Relaxed structures from a DFT study of these cases:
- tricarbonyl(2,3-dimethylbutadiene)ruthenium adsorbed on a full inhibitor layer of pyridine (bound by pyridine → pyridine*; 2.5 per nm²) on bare Ru(0001)
- the reaction [C5H5N]* + Ru(dmbd)(CO)3 → [C5H5N]Ru(dmbd)(CO)2* + CO (Ru(dmbd)(CO)3 = tricarbonyl(2,3-dimethylbutadiene)ruthenium) at a full inhibitor layer of pyridine (bound by pyridine → pyridine*; 2.5 per nm²) on bare Ru(0001)
- the reaction Ru(dmbd)(CO)3 → C9H9O3Ru* + H* (by C-H scission; Ru(dmbd)(CO)3 = tricarbonyl(2,3-dimethylbutadiene)ruthenium) at a full inhibitor layer of pyridine (bound by pyridine → pyridine*; 2.5 per nm²) on bare Ru(0001)
- the reaction Ru(dmbd)(CO)3 → Ru(dmbd)(CO)2* + CO* (Ru(dmbd)(CO)3 = tricarbonyl(2,3-dimethylbutadiene)ruthenium) at a full inhibitor layer of pyridine (bound by pyridine → pyridine*; 2.5 per nm²) on bare Ru(0001)
- the reaction Ru(dmbd)(CO)3 → Ru(dmbd)(CO)3* (between the inhibitors; Ru(dmbd)(CO)3 = tricarbonyl(2,3-dimethylbutadiene)ruthenium) at a full inhibitor layer of pyridine (bound by pyridine → pyridine*; 2.5 per nm²) on bare Ru(0001)
- tricarbonyl(2,3-dimethylbutadiene)ruthenium adsorbed on a full inhibitor layer of pyridine (bound by pyridine → pyridine*; 2.5 per nm²), less one molecule per cell, on bare Ru(0001)
- the reaction Ru(dmbd)(CO)3 → Ru(dmbd)(CO)2* + CO* (Ru(dmbd)(CO)3 = tricarbonyl(2,3-dimethylbutadiene)ruthenium) at a full inhibitor layer of pyridine (bound by pyridine → pyridine*; 2.5 per nm²), less one molecule per cell, on bare Ru(0001)

They can include metastable forms and reference structures, such as a clean host or a free molecule. Learned potentials proposed many of the starting structures, and made any amorphous part.

A slab (C24H25N3O3Ru101), relaxed in r2SCAN+rVV10 with the first 50 atoms held:
156
Lattice="13.485 0 0 -6.7425 11.6784 0 0 0 25" pbc="T T F"
Ru 0 1.557 6
Ru 2.697 1.557 6
Ru 5.394 1.557 6
Ru 8.091 1.557 6
Ru 10.788 1.557 6
Ru -1.349 3.893 6
Ru 1.348 3.893 6
Ru 4.045 3.893 6
Ru 6.742 3.893 6
Ru 9.439 3.893 6
Ru -2.697 6.229 6
Ru 0 6.229 6
Ru 2.697 6.229 6
Ru 5.394 6.229 6
Ru 8.091 6.229 6
Ru -4.046 8.564 6
Ru -1.349 8.564 6
Ru 1.348 8.564 6
Ru 4.045 8.564 6
Ru 6.742 8.564 6
Ru -5.394 10.9 6
Ru -2.697 10.9 6
Ru 0 10.9 6
Ru 2.697 10.9 6
Ru 5.394 10.9 6
Ru 1.348 0.779 8.126
Ru 4.045 0.779 8.126
Ru 6.742 0.779 8.126
Ru 9.439 0.779 8.126
Ru 12.136 0.779 8.126
Ru 0 3.114 8.126
Ru 2.697 3.114 8.126
Ru 5.394 3.114 8.126
Ru 8.091 3.114 8.126
Ru 10.788 3.114 8.126
Ru -1.349 5.45 8.126
Ru 1.348 5.45 8.126
Ru 4.045 5.45 8.126
Ru 6.742 5.45 8.126
Ru 9.439 5.45 8.126
Ru -2.697 7.786 8.126
Ru 0 7.786 8.126
Ru 2.697 7.786 8.126
Ru 5.394 7.786 8.126
Ru 8.091 7.786 8.126
Ru -4.046 10.121 8.126
Ru -1.349 10.121 8.126
Ru 1.348 10.121 8.126
Ru 4.045 10.121 8.126
Ru 6.742 10.121 8.126
Ru -0.008 1.547 10.249
Ru 5.404 1.545 10.205
Ru 2.701 1.567 10.227
Ru 10.798 1.562 10.238
Ru -1.361 3.885 10.23
Ru 4.045 3.892 10.249
Ru 6.767 3.895 10.221
Ru -2.717 6.228 10.238
Ru 0.008 6.218 10.224
Ru 5.394 6.227 10.247
Ru -4.039 8.564 10.244
Ru -1.35 8.571 10.235
Ru 1.354 8.573 10.246
Ru 4.042 8.561 10.239
Ru 6.742 8.567 10.24
Ru -2.688 10.9 10.249
Ru 2.695 10.891 10.247
Ru 8.089 1.552 10.255
Ru 1.357 3.893 10.252
Ru 9.45 3.891 10.251
Ru 2.696 6.225 10.257
Ru 8.085 6.235 10.264
Ru -5.396 10.886 10.259
Ru 0.002 10.901 10.282
Ru 5.39 10.887 10.266
Ru 1.333 0.761 12.299
Ru 4.086 0.798 12.338
Ru 9.469 0.814 12.282
Ru 12.128 0.762 12.282
Ru -0.02 3.068 12.303
Ru 5.43 3.119 12.298
Ru 8.127 3.077 12.282
Ru 4.006 5.426 12.292
Ru 6.757 5.428 12.306
Ru 9.415 5.434 12.275
Ru -1.391 5.46 12.303
Ru -0.011 7.75 12.258
Ru -2.676 7.779 12.342
Ru 5.399 7.78 12.307
Ru 6.738 10.153 12.283
Ru 6.727 0.805 12.396
Ru 2.738 3.142 12.375
Ru 10.788 3.086 12.386
Ru 1.308 5.417 12.353
Ru 2.626 7.765 12.379
Ru 8.098 7.777 12.355
Ru -4.06 10.124 12.364
Ru -1.347 10.116 12.355
Ru 1.358 10.119 12.369
Ru 4.041 10.126 12.382
C 0.022 10.926 13.741
C 2.857 1.597 13.816
C 5.768 3.971 14.106
C 3.973 7.099 14.332
O 1.862 1.027 14.362
C -1.92 3.47 14.446
C 0.565 3.689 14.425
N 0.57 5.075 14.362
C -0.696 5.663 14.387
C 9.136 7.333 14.398
N -2.995 7.667 14.428
N 5.098 7.89 14.377
C 4.896 9.267 14.428
C -0.593 2.875 14.479
C -1.908 4.921 14.452
O 6.449 4.913 14.491
H 4.157 6.038 14.533
C 2.652 7.597 14.54
C 8.097 8.287 14.501
C -2.669 8.992 14.462
C 2.459 9.007 14.52
C -5.016 9.689 14.463
C 3.617 9.87 14.544
C -3.642 10.042 14.521
Ru 4.547 2.548 14.667
H 1.518 3.265 14.698
H 8.913 6.302 14.677
H -0.72 6.707 14.699
H 5.768 9.835 14.734
H -0.466 1.858 14.836
H -2.774 5.445 14.827
H -1.653 9.211 14.774
H -5.728 10.446 14.776
H 1.888 6.918 14.9
H 7.135 7.977 14.889
H 1.524 9.401 14.894
H -3.329 11.012 14.871
H 10.78 2.977 15.017
O 0.005 10.909 14.95
H 3.523 10.86 14.973
H 6.739 1.46 16.042
H 3.008 4.528 16.018
C 5.96 2.19 16.24
C 3.875 3.898 16.207
H 4.75 4.447 16.542
H 6.317 3.148 16.608
H -1.491 11.286 16.601
H 1.902 1.237 16.709
C 4.704 1.673 16.692
C 3.609 2.583 16.696
H 1.507 2.944 16.935
H -3.204 11.548 17.003
C 4.551 0.25 17.131
C 2.242 2.171 17.155
H 4.788 0.188 18.2
H 2.264 2.037 18.242
